Relaxed point defects in ZnCd2Se3 (Imm2)

Each is one defect in a periodic cell, named by the atoms that it adds and removes. Nearby atoms may have rearranged, and its site needn't be the most stable one. Unless it was free, the lattice is the bulk crystal's, which may come from another functional.

Zn in place of one Se atom (Cd16Se23Zn9, charge -1, atomic moments summing to 0.5 μB), relaxed in r2SCAN:
48
Lattice="0 -8.4073 6.0035 0 8.4073 6.0035 -12.6699 0 0" pbc="T T T"
Se -8.341 -2.076 1.533
Se -4.518 2.014 1.513
Se -4.261 -2.17 1.612
Cd -10.859 2.75 2.294
Cd -2.211 1.915 2.824
Zn -6.326 -2.093 2.928
Cd -10.609 -1.912 2.942
Zn -6.448 2.089 2.977
Cd -2.025 -2.296 3.123
Se -6.255 -4.218 4.248
Se -6.396 -0.012 4.315
Se -10.761 0.346 4.28
Se -6.373 4.201 4.306
Se -10.577 -4.064 4.498
Se -2.036 4.083 4.484
Se -10.679 4.246 4.525
Se -2.065 -0.085 4.583
Se -1.752 -4.384 4.814
Zn -12.619 0.096 5.838
Cd -8.612 0.053 5.815
Cd -4.173 -4.315 5.916
Cd -8.318 -4.172 5.888
Zn -0.034 4.142 5.904
Cd -4.251 4.18 5.928
Cd -4.287 8.307 5.943
Cd -4.311 -0.037 5.974
Cd -8.458 4.2 5.953
Zn -0.199 8.249 6.105
Zn -12.201 -4.121 6.359
Zn -0.388 -6.37 7.063
Se -12.596 -1.902 7.314
Se -0.017 2.103 7.307
Se -0.052 6.141 7.344
Se -8.385 -6.254 7.516
Se -4.378 -2.191 7.511
Se -8.401 -2.043 7.489
Se -8.387 2.083 7.552
Se -4.302 2.082 7.575
Cd -2.084 -2.237 8.85
Zn -6.398 -2.123 8.907
Zn -6.35 2.067 8.927
Cd -10.573 -1.966 9.044
Cd -2.047 2.053 9.032
Cd -10.632 2.15 8.998
Se -6.373 -0.04 10.275
Se -2.08 -0.164 10.491
Se -10.776 0.084 10.662
Cd -8.457 0.038 11.934

Zn in place of one Se atom (Cd16Se23Zn9, charge -3, atomic moments summing to 0.5 μB), relaxed in r2SCAN:
48
Lattice="0 -8.4073 6.0035 0 8.4073 6.0035 -12.6699 0 0" pbc="T T T"
Se -4.354 -2.088 1.542
Se -8.278 -2 1.523
Se -8.525 2.142 1.681
Se -4.141 2.061 1.681
Cd -10.608 -1.856 2.81
Zn -6.333 2.102 2.768
Zn -6.321 -2.087 2.998
Cd -2.128 -2.143 2.998
Cd -1.449 1.803 2.956
Cd -11.22 2.403 2.955
Se -6.299 -4.226 4.317
Se -10.477 -4.009 4.331
Se -6.333 0.026 4.297
Se -6.334 4.176 4.3
Se -1.918 -4.217 4.577
Se -10.666 0.125 4.554
Se -2.006 4.079 4.553
Se -2.05 -0.129 4.724
Se -10.617 4.332 4.725
Cd -4.174 -4.362 5.95
Cd -8.444 -0.026 5.911
Cd -4.226 4.228 5.911
Cd -8.495 -8.251 5.952
Cd -4.256 -8.336 5.976
Cd -8.408 -4.277 5.975
Zn -12.314 -4.227 5.961
Zn -12.629 -0.036 6.014
Cd -4.319 -0.025 6.021
Cd -8.347 4.228 6.021
Zn -0.041 4.231 6.011
Zn 0.001 -6.31 6.89
Se -12.568 -2.105 7.306
Se -12.668 2.099 7.32
Se -0.098 6.3 7.305
Se -4.386 -2.206 7.524
Se -8.311 -2.117 7.546
Se -8.338 2.075 7.561
Se -4.328 2.127 7.562
Cd -2.057 -2.349 8.813
Cd -10.538 -2.063 9.002
Zn -6.34 -2.122 8.999
Cd -10.612 2.113 9.004
Zn -6.333 2.095 8.959
Cd -2.055 2.089 9.004
Se -2.188 -0.196 10.335
Se -6.368 0.013 10.322
Se -10.751 0.011 10.582
Zn -0.354 0.016 11.969

One interstitial Zn atom (Cd32Se48Zn17, charge +2), relaxed in r2SCAN:
97
Lattice="0 -8.4073 12.007 0 -8.4073 -12.007 12.6699 -8.4073 0" pbc="T T T"
Se 8.335 -14.694 -10.473
Se 4.317 -10.509 -10.43
Cd 10.565 -14.719 -9.05
Zn 6.357 -14.689 -9.049
Cd 2.065 -10.51 -9.026
Se 6.34 -12.605 -7.713
Se 10.673 -16.815 -7.454
Se 10.632 -12.609 -7.459
Se 2.017 -12.625 -7.426
Se 2.017 -8.396 -7.426
Cd 8.442 -16.805 -6.04
Zn 12.663 -16.841 -6.048
Zn 12.574 -12.723 -6.047
Cd 4.288 -12.58 -6.05
Cd 8.388 -12.623 -6.039
Cd 4.289 -8.436 -6.05
Se 12.66 -18.917 -4.706
Se 12.66 -14.747 -4.695
Se 8.303 -18.916 -4.459
Se 8.36 -10.509 -4.455
Se 4.319 -14.658 -4.409
Se 8.331 -14.715 -4.44
Se 4.332 -10.508 -4.427
Se 4.319 -6.359 -4.409
Cd 10.575 -18.916 -3.06
Cd 2.061 -10.509 -3.05
Zn 6.368 -18.917 -2.993
Cd 2.049 -14.687 -3.038
Zn 6.343 -14.696 -3.024
Cd 10.58 -14.727 -3.048
Zn 6.35 -10.508 -3.042
Cd 2.049 -6.332 -3.037
Cd 10.495 -10.509 -2.924
Se 6.298 -16.817 -1.721
Se 6.355 -12.603 -1.707
Se 6.354 -8.414 -1.706
Se 10.648 -21.012 -1.454
Se 10.647 -16.82 -1.454
Se 2.015 -16.754 -1.393
Se 2.001 -12.597 -1.433
Se 10.689 -12.641 -1.426
Se 2 -8.421 -1.433
Se 10.689 -8.377 -1.426
Se 2.015 -4.265 -1.392
Cd 8.389 -21.002 -0.068
Zn 12.651 -21.022 -0.06
Cd 8.388 -16.829 -0.068
Zn 12.65 -16.811 -0.059
Cd 4.276 -12.603 -0.076
Cd 4.275 -8.415 -0.075
Zn 0.004 -16.809 0.005
Cd 4.281 -16.809 -0.003
Cd 8.414 -12.615 -0.04
Cd 8.415 -8.402 -0.04
Zn 0.003 -4.209 0.006
Cd 4.28 -4.209 -0.002
Se 12.649 -23.095 1.314
Se 12.614 -18.917 1.271
Se 12.65 -14.738 1.315
Se 0.008 -2.102 1.308
Se 8.324 -18.916 1.546
Se 8.337 -14.73 1.533
Se 4.37 -10.509 1.539
Se 8.361 -10.509 1.548
Se 4.346 -14.68 1.563
Se 4.346 -6.338 1.565
Cd 2.068 -10.51 2.769
Cd 2.082 -14.815 2.881
Cd 2.082 -6.207 2.883
Zn 6.335 -18.915 2.962
Cd 10.566 -18.917 2.951
Zn 6.357 -14.736 2.957
Cd 10.566 -14.707 2.957
Zn 6.371 -10.509 2.953
Cd 10.602 -10.509 2.96
Se 6.34 -16.819 4.294
Se 6.399 -12.616 4.268
Se 6.398 -8.402 4.268
Se 10.633 -16.816 4.547
Se 2.034 -12.561 4.599
Se 10.673 -12.61 4.553
Se 2.035 -8.462 4.601
Cd 8.39 -16.802 5.967
Zn 12.576 -16.704 5.96
Cd 4.435 -12.764 5.961
Cd 8.442 -12.62 5.967
Zn 12.663 -12.585 5.96
Zn 2.176 -10.514 6.003
Cd 4.435 -8.253 5.962
Se 12.661 -14.679 7.312
Se 0.032 -10.51 7.303
Se 4.21 -10.509 7.492
Se 8.331 -14.71 7.567
Zn 6.343 -14.729 8.983
Cd 10.58 -14.699 8.96
Cd 2.03 -10.509 9.19
Se 6.297 -12.608 10.286

Se in place of one Zn atom (Cd32Se49Zn15, charge +2), relaxed in r2SCAN:
96
Lattice="0 -8.4073 12.007 0 -8.4073 -12.007 12.6699 -8.4073 0" pbc="T T T"
Se 8.336 -14.682 -10.46
Se 4.332 -10.54 -10.46
Cd 10.521 -14.701 -8.99
Cd 2.147 -10.523 -8.991
Se 6.335 -12.613 -7.718
Se 10.662 -16.816 -7.444
Se 2.011 -12.636 -7.446
Se 10.659 -12.588 -7.447
Se 2.007 -8.408 -7.444
Cd 4.278 -12.618 -6.051
Cd 8.392 -12.604 -6.052
Cd 8.39 -16.815 -6.049
Zn -0.001 -8.41 -6.04
Cd 4.279 -8.407 -6.049
Se -0.001 -10.506 -4.716
Se -0.001 -6.311 -4.717
Se 8.336 -18.92 -4.458
Se 4.328 -14.73 -4.45
Se 8.337 -14.709 -4.458
Se 4.332 -10.513 -4.458
Se 8.341 -10.493 -4.45
Se 4.331 -6.302 -4.458
Cd 10.591 -18.893 -3.072
Zn 6.339 -14.701 -3.054
Cd 10.592 -14.736 -3.072
Cd 2.059 -14.584 -3.136
Cd 10.609 -10.636 -3.133
Cd 2.077 -10.486 -3.072
Zn 6.33 -10.524 -3.053
Cd 2.077 -6.329 -3.072
Se 6.32 -16.816 -1.734
Se 6.335 -12.613 -1.725
Se 6.348 -8.409 -1.734
Se 10.646 -20.995 -1.451
Se 2.03 -16.813 -1.498
Se 10.652 -16.815 -1.454
Se 2.023 -12.587 -1.451
Se 10.646 -12.635 -1.45
Se 2.017 -8.408 -1.454
Se 10.637 -8.405 -1.497
Se 2.022 -4.228 -1.45
Cd 8.383 -20.988 -0.059
Cd 8.397 -16.815 -0.062
Cd 4.286 -12.581 -0.059
Cd 8.383 -12.641 -0.059
Zn -0.001 -12.471 -0.114
Zn -0.001 -8.408 -0.078
Cd 4.272 -8.408 -0.061
Zn -0.001 -4.346 -0.112
Cd 4.285 -4.234 -0.059
Cd 4.375 -16.815 0.035
Cd 8.292 -8.408 0.036
Se -0.001 -10.474 1.297
Se -0.001 -6.344 1.298
Se -0.001 -14.542 1.356
Se -0.001 -2.279 1.36
Se 8.339 -18.908 1.549
Se 4.332 -14.683 1.547
Se 8.339 -14.722 1.549
Se 4.33 -10.501 1.549
Se 8.336 -10.54 1.548
Se 4.33 -6.314 1.549
Cd 10.589 -18.904 2.941
Cd 10.589 -14.726 2.941
Cd 2.079 -10.497 2.941
Cd 2.079 -6.319 2.941
Zn 6.345 -18.923 2.961
Cd 2.148 -14.701 3.017
Zn 6.345 -14.713 2.961
Zn 6.323 -10.516 2.962
Cd 10.521 -10.523 3.016
Zn 6.323 -6.304 2.962
Se 6.327 -16.817 4.278
Se 6.333 -12.614 4.289
Se 6.341 -8.41 4.278
Se 10.653 -16.815 4.549
Se 2.015 -8.408 4.549
Se 2.01 -12.588 4.56
Se 10.657 -12.636 4.561
Cd 8.396 -16.815 5.929
Zn -0.001 -12.643 5.948
Zn -0.001 -8.408 5.911
Cd 4.273 -8.408 5.929
Zn -0.001 -4.174 5.946
Cd 4.276 -12.604 5.955
Cd 8.391 -12.618 5.956
Se -0.001 -10.509 7.257
Se -0.001 -6.307 7.255
Se 8.34 -14.73 7.557
Se 4.327 -10.493 7.557
Cd 10.608 -14.585 8.871
Cd 2.059 -10.637 8.873
Zn 6.328 -14.701 8.954
Zn 6.338 -10.525 8.954
Se 6.334 -12.613 10.282
Se -0.001 -8.407 11.954

One Zn vacancy (Cd32Se48Zn15, charge -2), relaxed in r2SCAN:
95
Lattice="0 -8.4073 12.007 0 -8.4073 -12.007 12.6699 -8.4073 0" pbc="T T T"
Se 8.35 -14.737 -10.463
Se 4.32 -10.486 -10.463
Cd 10.693 -14.692 -9.132
Cd 1.976 -10.532 -9.132
Se 6.335 -12.612 -7.728
Se 10.66 -16.816 -7.494
Se 2.009 -8.408 -7.494
Se 2.01 -12.609 -7.448
Se 10.66 -12.615 -7.448
Cd 8.424 -16.815 -6.084
Cd 4.264 -12.623 -6.058
Cd 8.406 -12.6 -6.058
Zn 0 -8.408 -6.096
Cd 4.245 -8.408 -6.084
Se 0 -10.509 -4.737
Se 0 -6.307 -4.735
Se 8.339 -18.913 -4.465
Se 8.339 -14.718 -4.465
Se 4.332 -10.506 -4.465
Se 4.33 -6.311 -4.465
Se 4.318 -14.714 -4.445
Se 8.353 -10.51 -4.444
Cd 10.603 -18.943 -3.06
Zn 6.33 -14.721 -3.055
Cd 10.602 -14.689 -3.06
Cd 2.068 -10.535 -3.06
Zn 6.341 -10.506 -3.056
Cd 2.067 -6.281 -3.059
Cd 2.068 -14.836 -2.974
Cd 10.603 -10.389 -2.972
Se 6.333 -16.817 -1.712
Se 6.335 -12.613 -1.713
Se 6.336 -8.41 -1.713
Se 10.677 -21.028 -1.461
Se 10.658 -16.816 -1.473
Se 1.993 -12.62 -1.461
Se 10.678 -12.605 -1.459
Se 2.012 -8.408 -1.473
Se 1.992 -4.197 -1.459
Se 1.855 -16.816 -1.336
Se 10.814 -8.408 -1.335
Cd 8.43 -21.049 -0.057
Cd 4.15 -16.815 -0.146
Cd 8.399 -16.815 -0.058
Cd 4.24 -12.641 -0.057
Cd 8.429 -12.583 -0.057
Zn 0 -8.411 -0.062
Cd 4.271 -8.408 -0.058
Cd 8.519 -8.408 -0.147
Cd 4.24 -4.175 -0.057
Zn 0 -12.648 0.016
Zn 0 -4.175 0.02
Se 0 -14.74 1.194
Se 12.668 -10.489 1.195
Se -0.001 -10.485 1.281
Se 0 -6.338 1.283
Se 8.348 -18.924 1.541
Se 4.32 -14.737 1.544
Se 8.349 -14.707 1.541
Se 4.32 -10.517 1.541
Se 8.349 -10.487 1.543
Se 4.321 -6.299 1.541
Zn 6.322 -18.916 2.929
Cd 1.976 -14.692 2.875
Zn 6.323 -14.716 2.929
Zn 6.346 -10.509 2.928
Cd 10.692 -10.532 2.875
Zn 6.347 -6.308 2.929
Cd 10.61 -18.925 2.952
Cd 10.61 -14.707 2.953
Cd 2.059 -10.518 2.952
Cd 2.06 -6.299 2.953
Se 6.344 -16.816 4.281
Se 6.335 -12.612 4.278
Se 6.326 -8.409 4.281
Se 10.668 -16.817 4.557
Se 2.01 -12.615 4.559
Se 10.66 -12.609 4.559
Se 2.002 -8.409 4.556
Cd 4.264 -12.601 5.949
Cd 8.405 -12.623 5.95
Cd 8.409 -16.816 5.958
Zn 0 -12.577 5.966
Zn 0 -8.411 5.997
Cd 4.261 -8.408 5.958
Zn 0 -4.241 5.967
Se 0.001 -10.505 7.323
Se -0.001 -6.314 7.321
Se 8.351 -14.714 7.562
Se 4.319 -10.51 7.561
Cd 10.6 -14.836 9.033
Zn 6.339 -14.721 8.952
Zn 6.331 -10.505 8.951
Cd 2.071 -10.389 9.034
Se 6.335 -12.613 10.293

One Cd vacancy (Cd31Se48Zn16, charge -2), relaxed in r2SCAN:
95
Lattice="0 -8.4073 12.007 0 -8.4073 -12.007 12.6699 -8.4073 0" pbc="T T T"
Se 8.355 -14.705 -10.428
Se 4.319 -10.509 -10.431
Zn 6.335 -14.681 -9.018
Cd 10.63 -14.712 -9.038
Cd 2.084 -10.39 -8.943
Se 6.316 -12.577 -7.71
Se 10.684 -16.815 -7.431
Se 2.039 -12.592 -7.43
Se 10.671 -12.605 -7.434
Se 2.204 -8.407 -7.289
Cd 8.384 -12.581 -6.05
Zn 0.119 -8.408 -6.119
Cd 8.415 -16.814 -6.04
Zn 0.028 -12.586 -6.038
Cd 4.282 -12.443 -5.953
Se 0.036 -10.499 -4.698
Se 0.036 -6.316 -4.699
Se 4.368 -10.251 -4.575
Se 4.369 -6.565 -4.577
Se 4.337 -14.677 -4.467
Se 8.359 -18.926 -4.441
Se 8.359 -14.702 -4.441
Se 8.338 -10.487 -4.439
Cd 10.642 -18.921 -3.056
Cd 10.641 -14.707 -3.056
Cd 2.227 -10.495 -3.13
Zn 6.24 -10.503 -3.105
Cd 10.592 -10.502 -3.055
Cd 2.228 -6.321 -3.132
Cd 2.091 -14.702 -3.044
Zn 6.334 -14.695 -3.045
Se 6.336 -16.815 -1.716
Se 6.336 -12.599 -1.71
Se 6.353 -8.408 -1.701
Se 2.024 -12.581 -1.464
Se 2.022 -8.407 -1.466
Se 2.025 -4.235 -1.466
Se 10.674 -21.024 -1.433
Se 2.018 -16.815 -1.444
Se 10.678 -16.814 -1.443
Se 10.674 -12.605 -1.434
Se 10.672 -8.407 -1.425
Zn 0.041 -8.408 -0.051
Cd 4.273 -8.407 -0.062
Cd 8.401 -21.015 -0.041
Cd 4.276 -16.814 -0.018
Cd 8.41 -16.814 -0.045
Zn 0.032 -12.618 -0.041
Cd 4.268 -12.629 -0.036
Cd 8.401 -12.613 -0.042
Cd 8.398 -8.407 -0.03
Zn 0.033 -4.198 -0.042
Cd 4.268 -4.185 -0.036
Se 0.043 -14.711 1.318
Se 0.017 -10.51 1.304
Se 0.017 -6.305 1.303
Se 0.043 -2.105 1.317
Se 8.34 -18.914 1.563
Se 4.319 -14.712 1.577
Se 8.34 -14.714 1.563
Se 4.336 -10.51 1.562
Se 8.355 -10.515 1.579
Se 4.335 -6.304 1.562
Cd 10.602 -18.904 2.963
Zn 6.331 -18.792 3.017
Zn 6.332 -14.833 3.017
Cd 10.602 -14.724 2.963
Cd 2.087 -10.538 2.983
Zn 6.335 -10.538 2.99
Cd 10.63 -10.51 2.968
Cd 2.087 -6.277 2.983
Cd 2.085 -14.831 3.065
Se 6.317 -12.642 4.298
Se 6.336 -8.406 4.306
Se 6.144 -16.812 4.391
Se 10.627 -16.814 4.588
Se 2.04 -12.63 4.577
Se 10.671 -12.617 4.573
Se 2.005 -8.407 4.564
Cd 8.255 -16.814 5.893
Zn 12.653 -16.815 5.964
Zn 0.029 -12.636 5.969
Cd 8.384 -12.64 5.957
Cd 4.264 -8.407 5.978
Cd 4.284 -12.778 6.055
Se 0.009 -10.512 7.302
Se 0.01 -6.302 7.302
Se 4.338 -10.544 7.54
Se 8.339 -14.733 7.568
Zn 6.24 -14.72 8.901
Cd 10.593 -14.719 8.953
Cd 2.091 -10.52 8.962
Zn 6.335 -10.527 8.962
Se 6.336 -12.624 10.297
Zn 0.013 -8.408 11.994
